Relaxed structures: P63/mmc La(0001) on Pm-3n Nb3Ge(111)

4 cells of La(0001) on 1 of Nb3Ge(111), with [1-210] along [10-1]; the film is strained by −3.2% and −3.2% in the plane and +4.8% along its normal. The learned potential PET-MAD placed the film on the substrate, for up to three pairs of terminations. DFT then relaxed up to 6 Å on each side of the interface, with the rest of the substrate held and the rest of the film rigid, and the same atoms of each slab alone.

The interface (Ge8La16Nb24), relaxed in r2SCAN+rVV10:
48
Lattice="7.26 0 0 -3.63 6.2873 0 0 0 35.84" pbc="T T F"
Nb 1.678 0.215 7.121
Nb 6.245 1.351 7.123
Nb 2.976 4.738 7.119
Ge 3.633 2.1 7.845
Nb 0.832 2.572 8.402
Nb -1.826 4.286 8.405
Nb 0.999 5.732 8.398
Ge 0.003 0.002 9.343
Nb 2.741 0.491 9.911
Nb 5.47 2.128 9.909
Nb 2.684 3.675 9.912
Ge 0 4.192 10.706
Nb 0.913 1.599 11.419
Nb -2.704 4.7 11.417
Nb 1.793 6.281 11.417
Ge 3.63 2.096 12.146
Nb -0.927 2.594 12.905
Nb 1.846 4.188 12.905
Nb -0.919 5.792 12.901
Ge -3.629 6.286 13.607
Nb 4.561 0.515 14.403
Nb 1.79 2.081 14.406
Nb 4.534 3.695 14.411
Ge -0.001 4.193 15.023
Nb -0.872 1.653 15.843
Nb 2.634 4.707 15.843
Nb -1.763 6.217 15.847
Ge 3.629 2.094 16.59
Nb 0.926 2.739 17.299
Nb -1.733 4.122 17.295
Nb 0.798 5.722 17.297
Ge -0.002 0.003 17.746
La 2.165 0.688 19.628
La 5.583 1.518 19.64
La 3.152 4.081 19.64
La -0.005 4.185 20.093
La -3.565 6.255 22.886
La 1.81 2.988 23.043
La 5.382 3.226 23.041
La 0.196 6.262 23.041
La 1.858 1.012 25.987
La 5.488 1.012 25.987
La 0.043 4.155 25.987
La 3.673 4.155 25.987
La 0.041 2.058 28.931
La 3.671 2.058 28.931
La -1.774 5.202 28.931
La 1.856 5.202 28.931

The strained slab of P63/mmc La(0001) alone (La16), relaxed in r2SCAN+rVV10:
16
Lattice="7.26 0 0 -3.63 6.2873 0 0 0 22.4" pbc="T T F"
La 0.158 4.257 6.849
La 1.92 1.121 6.901
La 5.615 1.103 6.891
La 3.784 4.253 6.871
La 3.774 0.074 9.695
La -1.649 3.21 9.721
La 1.977 3.204 9.729
La 0.155 0.022 9.751
La 1.961 1.11 12.825
La 5.591 1.11 12.825
La 0.146 4.254 12.825
La 3.776 4.254 12.825
La 0.145 2.157 15.769
La 3.775 2.157 15.769
La -1.67 5.301 15.769
La 1.96 5.301 15.769

The interface (Ge8La16Nb24), relaxed in r2SCAN+rVV10:
48
Lattice="7.26 0 0 -3.63 6.2873 0 0 0 35.84" pbc="T T F"
Ge 0.006 4.201 6.974
Nb 1.809 0.163 7.576
Nb 6.227 1.488 7.578
Nb 2.86 4.653 7.572
Ge 3.632 2.101 8.418
Nb 0.869 2.566 8.936
Nb -1.846 4.258 8.935
Nb 0.982 5.764 8.935
Ge 0.001 0.001 9.762
Nb 2.712 0.489 10.437
Nb 5.485 2.107 10.437
Nb 2.697 3.7 10.439
Ge 0 4.192 11.182
Nb 0.898 1.593 11.929
Nb -2.702 4.715 11.926
Nb 1.804 6.271 11.927
Ge 3.63 2.096 12.656
Nb -0.937 2.593 13.427
Nb 1.845 4.19 13.425
Nb -0.915 5.797 13.431
Ge 7.254 0.007 14.113
Nb 4.595 0.524 14.906
Nb 1.784 2.077 14.906
Nb 4.507 3.71 14.901
Ge 0.006 4.192 15.506
Nb -1.798 6.22 16.322
Nb 2.686 4.822 16.434
Nb -0.864 1.633 16.468
Ge 3.623 2.07 16.999
Nb 1.094 2.899 17.747
Nb -1.768 4.016 17.655
Nb 0.664 5.718 17.804
La 1.038 0.506 19.384
La 4.86 1.447 19.909
La 2.916 4.156 20.045
La -0.286 4.218 20.534
La 2.769 1.692 23.048
La -0.629 1.688 23.168
La -2.503 4.818 23.181
La 1.219 4.981 23.361
La 1.086 0.569 26.195
La 4.716 0.569 26.195
La -0.729 3.712 26.195
La 2.901 3.712 26.195
La 1.084 2.665 29.138
La 4.714 2.665 29.138
La -0.731 5.809 29.138
La 2.899 5.809 29.138
